Relaxed structures from a DFT study of F on O's site next to F on O's site in SiO2 (P3221)

They can include metastable forms and reference structures, such as a clean host or a free molecule. Learned potentials proposed many of the starting structures, and made any amorphous part.

A periodic cell (F2O94Si48, charge +2), relaxed in HSE06:
144
Lattice="-12.4556 4.3147 0 -2.4911 -12.9442 0 7.4733 4.3147 10.9336" pbc="T T T"
Si -6.138 -10.691 0.004
Si -6.087 -2.046 0.013
Si -11.031 -2.145 0.068
Si -1.155 -2.069 0.057
F -2.286 -6.255 0.535
O -12.25 -6.141 0.589
O -9.565 -1.781 0.615
O -4.696 -10.422 0.669
O -7.234 -6.176 0.688
O -4.636 -1.781 0.656
O -12.149 2.487 0.674
O -7.19 2.502 0.695
O -2.241 -11.251 1.092
O -9.745 -6.849 1.074
O -4.728 -6.845 1.127
O -9.673 1.788 1.127
O -7.104 -2.469 1.201
O -2.176 -2.514 1.208
O -4.693 1.845 1.161
O -11.897 -2.603 1.358
Si -11.182 -6.552 1.72
Si -3.638 -10.871 1.799
Si -6.16 -6.574 1.821
Si -8.549 -2.175 1.818
Si -3.635 -2.226 1.84
Si -11.09 2.084 1.824
Si -6.13 2.096 1.84
O -4.133 -3.593 2.523
O -6.604 -7.92 2.58
O -11.656 -7.834 2.555
O 0.866 -3.58 2.564
O -9.092 -3.507 2.574
O -6.584 0.743 2.59
O -1.679 0.784 2.597
O -11.054 -5.281 2.741
O -3.415 -9.636 2.813
Si -0.163 -6.981 2.766
O -1.276 -8.097 2.855
O -6.048 -5.369 2.885
O 1.47 -1.059 2.92
O -8.515 -1.001 2.916
O -3.549 -1.047 2.936
O -6.05 3.281 2.936
O -0.719 -5.566 3.246
Si -10.11 -4.27 3.525
Si -5.107 -4.279 3.605
Si -10.093 4.379 3.648
Si -7.608 -8.57 3.655
Si -2.548 -8.65 3.722
Si -2.627 0.05 3.671
Si -7.562 0.063 3.669
Si 0.024 -4.214 3.77
O -11.298 -3.027 3.978
O -3.475 -7.442 4.23
O -8.547 -7.413 4.289
O -6.048 -3.155 4.275
O -1.034 -3.195 4.389
O -3.584 1.138 4.394
O 1.392 1.128 4.364
O -8.501 1.172 4.368
O -4.22 -4.98 4.756
O -9.387 -4.942 4.785
O -6.701 -0.663 4.828
O -1.702 -0.668 4.78
O -9.143 3.696 4.766
O -4.245 3.668 4.827
O 1.037 -4.811 4.902
O -1.899 -9.386 4.99
Si -3.748 -6.371 5.408
Si -8.776 -6.32 5.449
Si 1.253 -6.309 5.423
Si -6.174 -2.061 5.447
Si -1.208 -2.018 5.496
Si -8.694 2.327 5.467
Si -3.674 2.315 5.483
Si 1.207 2.188 5.564
O -9.737 -2.159 6
O -7.381 -6.056 6.217
O -2.395 -6.119 6.24
O -4.763 -1.798 6.172
O 0.223 -1.761 6.184
O 2.632 2.523 6.233
O -7.257 2.59 6.215
O -2.255 2.565 6.188
O -4.899 -6.933 6.399
O 0.109 -6.856 6.382
O -7.228 -2.613 6.544
O -7.335 6.079 6.533
O -2.269 -2.506 6.602
O 2.72 -2.458 6.592
O 0.185 1.62 6.669
O -4.728 1.859 6.66
Si -6.238 -6.604 7.218
Si -8.663 -2.376 7.212
Si -6.202 1.954 7.203
Si -1.251 -6.607 7.256
Si -3.709 -2.296 7.29
Si 1.281 -2.245 7.297
Si -1.232 2.019 7.324
Si 3.733 2.044 7.305
O -4.186 -3.69 7.938
O -1.659 -7.986 7.971
O 3.34 -7.977 8.047
O 0.826 -3.639 7.958
O -1.834 0.689 7.989
O 3.284 0.665 8.001
O -4.228 4.948 7.961
O -6.675 0.722 8.056
O 3.846 -5.385 8.165
O -5.99 -5.541 8.391
O -0.991 -5.475 8.36
O 1.391 -1.118 8.443
F -6.046 3.209 8.435
O -1.045 3.169 8.438
O 3.93 3.189 8.419
O -3.614 -1.178 8.453
Si 2.377 -8.669 9.145
Si -5.081 -4.396 9.076
Si -0.088 -4.355 9.081
Si -7.698 -0.082 9.05
Si -2.656 -0.08 9.133
Si 2.351 -0.024 9.123
Si -0.087 4.277 9.114
Si -4.998 4.358 9.215
O -6.065 -3.327 9.766
O -1.053 -3.282 9.794
O 3.82 -3.31 9.771
O -1.025 5.383 9.817
O 1.446 -7.568 9.852
O -3.58 0.983 9.932
O 1.45 1.074 9.87
O -6.028 5.345 9.893
O -6.789 -0.845 10.124
O -4.128 -5.042 10.204
O 0.863 -5.033 10.19
O -1.636 -0.749 10.181
O 3.332 -0.749 10.184
O -4.197 3.468 10.25
O 0.868 3.608 10.225
O 5.815 3.564 10.239
Si -6.212 -2.159 10.86
Si -1.174 -2.116 10.897
Si 3.735 -2.138 10.872
Si -1.138 6.551 10.926

A periodic cell (F2O94Si48), relaxed in HSE06:
144
Lattice="-12.4556 4.3147 0 -2.4911 -12.9442 0 7.4733 4.3147 10.9336" pbc="T T T"
Si -6.242 -10.633 0.047
Si -13.665 -6.412 0.009
Si -8.449 -6.379 0.042
Si -3.679 -6.381 0.021
Si -1.17 -2.08 0.005
O -12.229 -6.218 0.713
O -2.244 -6.12 0.698
O -9.691 -1.771 0.706
O -4.64 -1.74 0.687
O -12.2 2.524 0.692
O -7.261 2.506 0.69
O -4.82 -10.335 0.754
O -9.68 -6.905 0.977
O -7.215 -5.886 0.967
O -9.73 1.681 1.012
O -2.313 -11.116 1.118
O -2.202 -2.57 1.148
O -12.196 -2.504 1.083
O -7.142 -2.373 1.088
O -4.784 1.735 1.148
O -4.744 -6.807 1.155
Si -3.723 -10.816 1.835
Si -11.069 -6.629 1.758
Si -1.157 -6.564 1.803
Si -3.626 -2.252 1.833
Si -8.582 -2.244 1.777
Si -11.109 2.035 1.775
Si -6.21 2.055 1.827
Si -6.114 -6.524 1.955
O -8.929 -3.709 2.352
O -1.62 -7.925 2.531
O -4.16 -3.602 2.533
O 0.85 -3.606 2.543
O -11.497 -7.948 2.585
O -6.649 -7.918 2.561
O -6.74 0.724 2.557
O -1.698 0.766 2.557
O -10.88 -5.415 2.804
O -10.913 3.223 2.843
O -3.562 -9.648 2.937
O -1.037 -5.394 2.905
O -6.052 3.236 2.914
O -8.526 -1.158 2.971
O -3.502 -1.101 2.952
O -5.889 -5.477 3.151
Si -9.91 -4.322 3.47
Si -2.576 -8.593 3.646
Si -0.105 -4.307 3.639
Si -10.022 4.304 3.632
Si -7.604 -8.629 3.65
Si -4.998 -4.276 3.735
Si -7.638 -0.011 3.672
Si -2.596 0.02 3.665
O -10.769 -3.088 4.031
O -1.045 -3.21 4.348
O 1.467 1.094 4.302
O -8.553 -7.539 4.363
O -3.452 -7.452 4.377
O -5.961 -3.183 4.412
O -8.622 1.035 4.403
O -3.555 1.083 4.397
O -1.669 -9.347 4.743
O -9.064 -4.982 4.672
O 0.791 -5.043 4.766
O -4.005 -4.903 4.845
O -6.662 -0.667 4.772
O -1.643 -0.684 4.758
O -9.206 3.565 4.811
O -4.188 3.606 4.764
Si 1.321 -6.474 5.284
Si -8.635 -6.335 5.433
Si 1.293 2.224 5.442
Si -3.606 -6.315 5.513
Si -1.223 -2.067 5.471
Si -6.192 -2.02 5.503
Si -8.753 2.192 5.522
Si -3.708 2.254 5.493
O 0.148 -7.289 6.046
O -7.201 -6.109 6.125
O 2.582 -6.204 6.243
O 0.173 -1.82 6.228
O -7.324 2.461 6.213
O -2.3 2.54 6.223
O 2.696 2.471 6.189
O -2.198 -6.097 6.276
O -4.819 -1.709 6.279
O -7.322 -2.505 6.542
O -2.342 -2.53 6.532
O 0.191 1.758 6.523
O -4.718 -6.795 6.578
O 2.63 -2.59 6.642
O -4.798 1.795 6.586
O -7.221 6.248 6.573
Si -1.052 -6.923 7.038
Si -6.163 -6.583 7.262
Si -8.718 -2.264 7.304
Si -3.724 -2.277 7.316
Si -6.214 2.048 7.305
Si -1.206 2.005 7.283
Si 3.813 2.128 7.296
Si 1.24 -2.196 7.37
O -1.691 -8.186 7.782
O -1.7 0.614 7.925
O -4.162 4.981 7.936
O -4.255 -3.649 7.966
O -6.659 0.693 8.044
O 3.355 -7.937 8.071
F -0.344 -6.039 8.125
O 3.46 0.756 8.06
O 0.667 -3.381 8.301
O 1.47 -0.924 8.325
O -6.087 -5.458 8.411
O 3.891 -5.391 8.385
O -6.069 3.229 8.391
O 3.878 3.322 8.384
O -3.508 -1.197 8.493
O -1.037 3.083 8.48
Si -0.077 4.249 9.043
Si -5.151 -4.349 9.108
F -1.65 -4.289 9.112
Si -2.532 -0.082 9.118
Si -7.606 -0.019 9.133
Si 2.453 0.068 9.11
Si -5.076 4.294 9.077
Si 2.36 -8.592 9.156
Si -0.215 -3.805 9.597
O -0.956 5.434 9.692
O 1.465 -7.445 9.849
O -6.094 -3.266 9.836
O 1.527 1.178 9.812
O -5.981 5.398 9.823
O 3.907 -3.253 9.868
O -3.435 1.008 9.882
O -1.49 -0.779 10.131
O -4.109 3.555 10.136
O -4.209 -5.048 10.213
O -6.651 -0.734 10.218
O 3.311 -0.717 10.223
O 0.932 3.699 10.173
O 5.738 3.581 10.26
O 0.617 -4.945 10.392
Si -3.623 2.231 10.915
Si 1.41 2.348 10.908
Si -1.177 6.529 10.865

A periodic cell (F2O94Si48, charge -2), relaxed in HSE06:
144
Lattice="-12.4556 4.3147 0 -2.4911 -12.9442 0 7.4733 4.3147 10.9336" pbc="T T T"
Si -13.684 -6.42 0.033
Si -1.161 -2.019 0.007
Si -6.253 -10.658 0.098
O -2.268 -6.212 0.596
O -12.255 -6.183 0.731
O -7.274 -6.094 0.723
O -9.756 -1.839 0.691
O -4.736 -1.721 0.741
O -4.797 -10.429 0.784
O -12.217 2.498 0.773
O -7.246 2.479 0.75
O -9.741 -6.921 0.945
O -12.247 -2.618 1.004
O -4.773 -6.872 1.061
O -2.26 -2.476 1.09
O -7.234 -2.395 1.101
O -9.734 1.735 1.065
O -2.297 -11.166 1.157
O -4.764 1.747 1.269
Si -1.196 -6.619 1.731
Si -11.085 -6.599 1.773
Si -6.184 -6.58 1.786
Si -8.664 -2.225 1.818
Si -3.666 -2.239 1.825
Si -3.715 -10.896 1.872
Si -11.118 1.994 1.855
Si -6.202 2.077 1.907
O -1.692 -7.968 2.464
O -9.027 -3.609 2.542
O -4.142 -3.635 2.466
O -11.508 -7.941 2.583
O -6.644 -7.916 2.557
O -11.528 0.628 2.581
O -1.664 0.678 2.594
O -6.728 0.782 2.707
O -10.915 -5.385 2.819
O -1.05 -5.405 2.757
O -6.014 -5.415 2.889
O 1.539 -1.115 2.914
O -8.596 -1.032 2.901
O -3.559 -9.739 2.988
O -3.524 -1.134 2.989
O -6.098 3.302 2.951
Si -2.589 -8.622 3.628
Si -5.089 -4.306 3.585
Si -10.09 -4.227 3.611
Si -7.58 -8.615 3.661
Si 0.063 -4.593 3.669
Si -2.519 -0.103 3.715
Si -7.703 0.013 3.738
Si -9.999 4.296 3.656
O -6.019 -3.178 4.249
O -11.03 -3.072 4.163
O -3.499 -7.5 4.335
O 1.518 1.121 4.308
O -8.463 -7.517 4.44
O -0.872 -3.466 4.428
O -8.684 1.039 4.497
O -3.419 0.961 4.531
O -1.628 -9.312 4.72
O -4.187 -4.991 4.725
O -1.52 -0.906 4.682
O -4.13 3.527 4.68
O -9.23 -4.997 4.763
O -6.782 -0.743 4.824
O -9.168 3.579 4.837
Si 1.229 -6.032 5.244
Si -3.702 -6.347 5.447
Si 1.346 2.27 5.424
Si -8.702 -6.319 5.498
Si -1.13 -2.279 5.476
Si -6.252 -2.13 5.454
Si -3.641 2.231 5.496
Si -8.775 2.212 5.616
O -9.685 -1.928 5.904
F 1.174 -4.481 5.978
O 0.134 -6.766 6.247
O -7.306 -6.01 6.243
O -2.364 -6.041 6.241
O -4.862 -1.824 6.206
O -7.285 2.434 6.216
O -2.252 2.595 6.222
O 2.725 2.556 6.198
O -2.397 -2.669 6.4
O 0.133 -1.959 6.401
O -4.837 -6.846 6.481
O -7.309 -2.746 6.492
O 0.24 1.783 6.486
O -4.748 1.849 6.599
O -7.267 6.127 6.615
O 2.68 -2.459 6.81
Si -8.741 -2.287 7.134
Si -1.102 -6.408 7.194
Si -3.704 -2.282 7.23
Si -6.196 -6.548 7.278
Si -6.171 2.077 7.316
Si -1.12 2.121 7.269
Si 3.769 2.077 7.332
Si 1.192 -2.456 7.563
O 3.177 -7.853 8.01
O -1.509 -7.756 8.026
O 3.256 0.703 7.996
O -1.578 0.783 8.023
O -4.17 5.019 7.973
O -4.188 -3.574 8.057
O -6.529 0.738 8.116
O -0.894 -5.178 8.192
O -8.348 -1.099 8.162
O -3.436 -1.063 8.249
O -0.882 3.323 8.308
O -5.982 -5.448 8.431
F 1.552 -5.274 8.362
O -6.075 3.288 8.377
O 1.326 -1.086 8.499
O 3.908 3.209 8.476
Si 0.307 -4.3 8.936
Si -7.57 -0.047 9.062
Si -2.537 0 9.054
Si 2.333 -0.019 9.116
Si -5.095 4.334 9.102
Si 0.023 4.428 9.057
Si 2.329 -8.581 9.16
Si -5.091 -4.32 9.151
O -0.823 -3.165 9.646
O -3.517 1.081 9.742
O 3.869 -3.311 9.758
O -5.993 5.446 9.833
O -0.993 5.456 9.774
O -6.087 -3.283 9.872
O 1.481 1.13 9.87
O 1.384 -7.564 9.97
O -6.71 -0.766 10.23
O -1.664 -0.72 10.186
O 3.321 -0.743 10.175
O -4.159 3.587 10.182
O 0.908 3.687 10.186
O 5.849 3.654 10.206
O -4.145 -4.998 10.266
O 0.626 -4.966 10.478
Si -1.133 -2.13 10.801
Si 3.765 -2.131 10.858
Si -3.682 2.209 10.878
Si 1.336 2.327 10.931
Si -1.169 6.563 10.932

A periodic cell (F2O94Si48, charge +2), relaxed in DD-r2SCAN (41.7% exact exchange):
144
Lattice="-12.2604 4.2471 0 -2.4521 -12.7414 0 7.3562 4.2471 10.7833" pbc="T T T"
Si -6.035 -10.492 0.005
Si -5.995 -1.981 0.016
Si -10.869 -2.079 0.062
Si -1.138 -1.999 0.055
F -2.205 -6.118 0.495
O -12.005 -6.04 0.549
O -4.578 -10.258 0.619
O -7.068 -6.064 0.638
O -9.403 -1.748 0.593
O -4.537 -1.742 0.622
O -11.927 2.462 0.629
O -7.034 2.475 0.652
O -2.155 -11.057 1.123
O -9.539 -6.739 1.113
O -4.603 -6.722 1.169
O -2.113 -2.461 1.223
O -6.971 -2.421 1.214
O -9.484 1.781 1.154
O -4.577 1.818 1.182
O -11.703 -2.566 1.346
Si -10.992 -6.472 1.706
Si -3.575 -10.721 1.776
Si -6.054 -6.482 1.803
Si -8.421 -2.156 1.801
Si -3.579 -2.206 1.818
Si -10.917 2.042 1.799
Si -6.024 2.044 1.817
O -11.502 -7.761 2.481
O -6.538 -7.829 2.505
O -4.101 -3.574 2.45
O 0.822 -3.558 2.485
O -8.975 -3.489 2.513
O -6.512 0.689 2.513
O -1.682 0.722 2.513
Si -0.189 -6.885 2.724
O -3.413 -9.526 2.83
O -1.287 -8 2.793
O -10.912 -5.24 2.757
O -5.993 -5.315 2.896
O -3.53 -1.069 2.942
O 1.399 -1.074 2.925
O -8.42 -1.017 2.92
O -5.981 3.185 2.943
O -0.759 -5.492 3.207
Si -9.975 -4.209 3.496
Si -7.517 -8.434 3.61
Si -5.061 -4.202 3.561
Si -7.477 0.071 3.621
Si -2.617 0.052 3.621
Si -9.977 4.318 3.601
Si -2.547 -8.508 3.68
Si -0.021 -4.143 3.699
O -11.142 -2.973 3.929
O -3.452 -7.285 4.148
O -8.446 -7.271 4.213
O -5.982 -3.055 4.189
O -1.049 -3.1 4.293
O -8.395 1.207 4.273
O -3.552 1.167 4.298
O 1.333 1.168 4.265
O -4.179 -4.853 4.728
O -9.046 3.688 4.747
O -9.251 -4.833 4.762
O 0.978 -4.717 4.835
O -6.622 -0.602 4.802
O -1.699 -0.609 4.754
O -4.187 3.661 4.794
O -1.888 -9.184 4.963
Si -3.671 -6.235 5.339
Si -8.624 -6.202 5.387
Si 1.247 -6.191 5.353
Si -6.07 -1.994 5.378
Si -1.18 -1.958 5.423
Si -8.555 2.324 5.399
Si -3.606 2.308 5.41
Si 1.198 2.191 5.489
O -9.54 -2.081 5.883
O -7.211 -5.953 6.093
O -2.291 -6.002 6.105
O -4.647 -1.753 6.057
O 0.261 -1.726 6.066
O -2.179 2.524 6.079
O 2.641 2.492 6.104
O -7.111 2.571 6.103
O -4.758 -6.809 6.371
O 0.166 -6.751 6.355
O -7.075 -2.557 6.495
O -2.193 -2.464 6.549
O 2.717 -2.423 6.544
O -7.168 5.989 6.503
O 0.23 1.611 6.618
O -4.621 1.839 6.596
Si -6.124 -6.511 7.128
Si -8.522 -2.348 7.116
Si -6.095 1.924 7.105
Si -1.218 -6.518 7.165
Si -3.641 -2.274 7.192
Si 1.268 -2.23 7.202
Si -1.202 1.969 7.231
Si 3.681 1.994 7.211
O -1.675 -7.891 7.829
O -4.148 -3.664 7.795
O 0.784 -3.622 7.815
O -1.814 0.634 7.847
O -4.183 4.844 7.823
O 3.244 -7.895 7.883
O 3.197 0.617 7.855
O -6.598 0.692 7.916
O 3.759 -5.338 8.112
O -5.93 -5.478 8.324
O -1.008 -5.424 8.302
F -5.971 3.139 8.346
O -3.581 -1.191 8.374
O 1.339 -1.14 8.371
O -1.066 3.086 8.369
O 3.826 3.101 8.354
Si -7.601 -0.066 8.942
Si 2.3 -8.522 9.018
Si -5.033 -4.313 8.957
Si -0.119 -4.276 8.966
Si -2.644 -0.07 9.011
Si 2.278 -0.017 9.004
Si -0.126 4.22 8.996
Si -4.955 4.307 9.084
O -6.002 -3.221 9.598
O -1.067 -3.173 9.624
O 3.74 -3.203 9.625
O 1.387 -7.391 9.669
O -3.558 1.028 9.743
O 1.391 1.108 9.698
O -5.972 5.317 9.716
O -1.048 5.349 9.653
O -6.695 -0.771 10.04
O -4.088 -4.905 10.104
O 0.82 -4.894 10.102
O -1.65 -0.683 10.1
O 3.249 -0.682 10.094
O 0.823 3.608 10.126
O 5.693 3.572 10.139
O -4.159 3.474 10.151
Si -6.098 -2.09 10.719
Si 3.69 -2.064 10.743
Si -1.144 -2.049 10.756
Si -1.113 6.486 10.781

A periodic cell (F2O94Si48), relaxed in DD-r2SCAN (41.7% exact exchange):
144
Lattice="-12.2604 4.2471 0 -2.4521 -12.7414 0 7.3562 4.2471 10.7833" pbc="T T T"
Si -6.141 -10.458 0.032
Si -13.449 -6.288 0.008
Si -8.302 -6.252 0.031
Si -3.611 -6.255 0.02
Si -1.148 -2.035 0.003
O -2.161 -6.022 0.643
O -4.538 -1.723 0.636
O -11.968 2.461 0.641
O -7.111 2.464 0.636
O -4.71 -10.173 0.695
O -12.001 -6.117 0.659
O -9.498 -1.752 0.656
O -7.042 -5.784 0.908
O -9.485 -6.789 1.001
O -9.535 1.645 1.043
O -2.241 -10.946 1.14
O -11.964 -2.473 1.115
O -6.993 -2.361 1.117
O -4.614 -6.707 1.184
O -2.135 -2.521 1.169
O -4.674 1.708 1.161
Si -10.891 -6.548 1.731
Si -3.668 -10.675 1.804
Si -1.136 -6.489 1.78
Si -8.443 -2.238 1.757
Si -3.574 -2.241 1.805
Si -10.932 1.967 1.756
Si -6.11 2.001 1.796
Si -6.003 -6.443 1.928
O -8.831 -3.689 2.305
O -11.352 -7.873 2.502
O -6.572 -7.83 2.482
O -1.641 -7.847 2.454
O -4.123 -3.59 2.465
O 0.805 -3.606 2.477
O -6.659 0.672 2.486
O -1.712 0.703 2.471
O -10.752 -5.373 2.811
O 1.473 -1.122 2.848
O -3.551 -9.548 2.937
O -1.062 -5.36 2.91
O -3.503 -1.122 2.944
O -5.995 3.152 2.902
O -8.421 -1.179 2.959
O -5.828 -5.43 3.146
Si -9.809 -4.253 3.435
Si -7.525 -8.484 3.592
Si -2.583 -8.462 3.594
Si -0.145 -4.246 3.595
Si -7.553 -0.012 3.62
Si -2.607 0.021 3.606
Si -9.905 4.235 3.578
Si -4.954 -4.212 3.685
O -10.665 -3.01 3.946
O -8.456 -7.362 4.246
O 1.409 1.119 4.199
O -3.445 -7.301 4.277
O -5.907 -3.099 4.314
O -1.067 -3.121 4.251
O -8.526 1.06 4.3
O -3.544 1.12 4.282
O -1.678 -9.155 4.717
O -8.978 -4.852 4.664
O 0.735 -4.933 4.748
O -6.599 -0.62 4.749
O -1.673 -0.634 4.727
O -4.17 3.602 4.738
O -3.972 -4.789 4.814
O -9.097 3.552 4.781
Si 1.311 -6.347 5.221
Si -8.51 -6.213 5.36
Si -3.555 -6.201 5.439
Si -6.086 -1.968 5.431
Si -1.204 -2.008 5.394
Si -8.619 2.18 5.443
Si -3.656 2.248 5.41
Si 1.27 2.211 5.364
O -7.068 -6.012 6.009
O 0.219 -7.169 6.062
O -9.642 -1.835 6.092
O 0.212 -1.77 6.087
O -4.686 -1.684 6.139
O -7.177 2.423 6.086
O 2.685 2.438 6.064
O -2.233 2.505 6.091
O -2.132 -6.023 6.154
O -4.625 -6.696 6.522
O -7.146 -2.469 6.517
O -2.253 -2.499 6.495
O 0.218 1.72 6.466
O -4.69 1.759 6.527
O -7.08 6.119 6.516
O 2.618 -2.553 6.584
Si -1.04 -6.847 6.967
Si -6.077 -6.506 7.162
Si -8.57 -2.255 7.204
Si -3.659 -2.271 7.215
Si -1.194 1.948 7.176
Si -6.118 1.982 7.199
Si 3.747 2.049 7.192
Si 1.207 -2.197 7.26
O -1.706 -8.116 7.65
O -4.23 -3.635 7.817
O -1.719 0.563 7.77
O -4.141 4.859 7.793
O 3.246 -7.867 7.896
O -6.599 0.623 7.879
O 3.342 0.669 7.886
F -0.438 -5.992 8.119
O 0.577 -3.4 8.104
O -6.037 -5.414 8.329
O 3.789 -5.365 8.327
O 1.392 -0.993 8.291
O -6.008 3.118 8.319
O 3.787 3.189 8.319
O -3.491 -1.225 8.415
O -1.067 2.992 8.393
Si -0.125 4.171 8.921
Si 2.292 -8.48 9.024
Si -5.116 -4.284 8.981
F -1.707 -4.221 9.011
Si -2.535 -0.082 8.988
Si -7.528 -0.023 9.008
Si 2.366 0.051 8.989
Si -5.04 4.217 8.956
Si -0.261 -3.757 9.435
O -0.988 5.378 9.52
O 1.461 1.195 9.63
O 1.411 -7.322 9.681
O -6.039 -3.172 9.66
O 3.81 -3.153 9.686
O -3.428 1.031 9.701
O -5.943 5.337 9.652
O -1.497 -0.719 10.023
O -4.078 3.543 10.044
O -4.191 -4.939 10.111
O -6.579 -0.674 10.121
O 3.232 -0.654 10.133
O 5.646 3.562 10.145
O 0.863 3.67 10.075
O 0.579 -4.853 10.254
Si -1.161 6.443 10.714
Si -3.564 2.215 10.768
Si 1.382 2.322 10.757

A periodic cell (F2O94Si48, charge -2), relaxed in DD-r2SCAN (41.7% exact exchange):
144
Lattice="-12.2604 4.2471 0 -2.4521 -12.7414 0 7.3562 4.2471 10.7833" pbc="T T T"
Si -13.461 -6.29 0.041
Si -1.142 -1.971 0.002
Si -8.503 2.246 0.005
Si -6.149 -10.471 0.097
O -2.19 -6.124 0.549
O -9.565 -1.821 0.632
O -4.676 -10.271 0.72
O -12.02 -6.08 0.691
O -7.115 -6.01 0.65
O -4.62 -1.694 0.687
O -11.985 2.46 0.712
O -7.086 2.451 0.696
O -9.546 -6.831 0.99
O -12.016 -2.593 1.047
O -4.656 -6.769 1.084
O -7.08 -2.368 1.113
O -2.184 -2.442 1.118
O -9.533 1.725 1.109
O -2.217 -10.996 1.185
O -4.649 1.743 1.297
Si -1.18 -6.552 1.715
Si -6.088 -6.509 1.749
Si -3.654 -10.756 1.841
Si -10.91 -6.528 1.764
Si -8.523 -2.226 1.781
Si -3.608 -2.235 1.797
Si -10.947 1.941 1.828
Si -6.105 2.026 1.881
O -1.713 -7.894 2.408
O -4.12 -3.625 2.393
O -11.384 -7.869 2.519
O -6.584 -7.844 2.469
O -8.916 -3.61 2.456
O -11.383 0.56 2.479
O -1.677 0.612 2.503
O -6.662 0.722 2.615
O -10.772 -5.359 2.847
O -1.084 -5.37 2.765
O -5.971 -5.378 2.877
O -8.499 -1.071 2.888
O 1.449 -1.147 2.929
O -3.551 -9.638 2.985
O -3.511 -1.169 2.984
O -6.046 3.201 2.966
Si -5.066 -4.244 3.527
Si -7.5 -8.48 3.609
Si -2.607 -8.497 3.587
Si 0.033 -4.529 3.609
Si -9.947 -4.173 3.566
Si -9.902 4.22 3.618
Si -2.523 -0.105 3.657
Si -7.625 0.005 3.676
O -5.988 -3.096 4.135
O -10.861 -3.005 4.087
O -3.514 -7.357 4.241
O 1.436 1.132 4.227
O -8.37 -7.357 4.335
O -0.859 -3.369 4.331
O -3.408 0.991 4.415
O -8.596 1.054 4.391
O -1.661 -9.135 4.706
O -9.078 -4.869 4.737
O -4.187 -4.879 4.698
O -1.534 -0.851 4.658
O -4.087 3.53 4.659
O -6.712 -0.695 4.788
O -9.074 3.555 4.815
Si 1.206 -5.926 5.176
Si -8.544 -6.196 5.426
Si -3.649 -6.225 5.369
Si -1.104 -2.221 5.404
Si -6.17 -2.085 5.365
Si -3.576 2.224 5.417
Si 1.322 2.253 5.363
Si -8.646 2.185 5.539
O -9.514 -1.842 5.804
F 1.09 -4.406 5.947
O -7.126 -5.933 6.115
O -2.267 -5.933 6.062
O -4.762 -1.816 6.065
O -7.147 2.383 6.086
O -2.167 2.545 6.093
O 2.731 2.507 6.061
O 0.175 -6.702 6.193
O 0.17 -1.913 6.292
O -7.187 -2.708 6.419
O -2.325 -2.644 6.352
O -4.691 -6.731 6.477
O -4.635 1.827 6.544
O 0.289 1.76 6.478
O -7.1 6.046 6.568
O 2.666 -2.453 6.749
Si -8.62 -2.267 7.038
Si -1.088 -6.347 7.078
Si -3.661 -2.294 7.122
Si -6.087 -6.479 7.199
Si -6.075 2.017 7.207
Si 3.72 2.023 7.225
Si -1.107 2.051 7.187
Si 1.178 -2.44 7.466
O 3.064 -7.773 7.85
O -1.569 -7.691 7.849
O 3.197 0.648 7.845
O -4.135 4.883 7.832
O -4.18 -3.599 7.882
O -1.612 0.703 7.863
O -6.451 0.671 7.958
O -0.907 -5.158 8.108
O -8.244 -1.143 8.118
O -3.45 -1.117 8.184
F 1.503 -5.234 8.253
O -6.029 3.192 8.293
O -0.937 3.206 8.274
O -5.952 -5.419 8.387
O 1.293 -1.1 8.417
O 3.797 3.117 8.393
Si 0.274 -4.244 8.811
Si -7.479 -0.047 8.948
Si -2.555 -0.027 8.929
Si -0.039 4.352 8.938
Si 2.242 -8.452 9.032
Si -5.063 -4.259 9.03
Si 2.278 -0.009 8.989
Si -5.059 4.253 8.977
O -0.872 -3.12 9.484
O 3.779 -3.213 9.585
O -3.512 1.08 9.578
O -1.027 5.414 9.613
O -6.023 -3.175 9.696
O 1.432 1.166 9.676
O -5.939 5.39 9.661
O 1.306 -7.429 9.816
O -6.63 -0.697 10.148
O -1.686 -0.7 10.076
O 3.246 -0.681 10.082
O -4.141 3.549 10.083
O 5.724 3.629 10.09
O 0.859 3.684 10.085
O -4.119 -4.871 10.167
O 0.619 -4.85 10.351
Si -1.122 -2.101 10.65
Si 3.712 -2.073 10.71
Si -3.629 2.178 10.732
Si 1.321 2.319 10.772
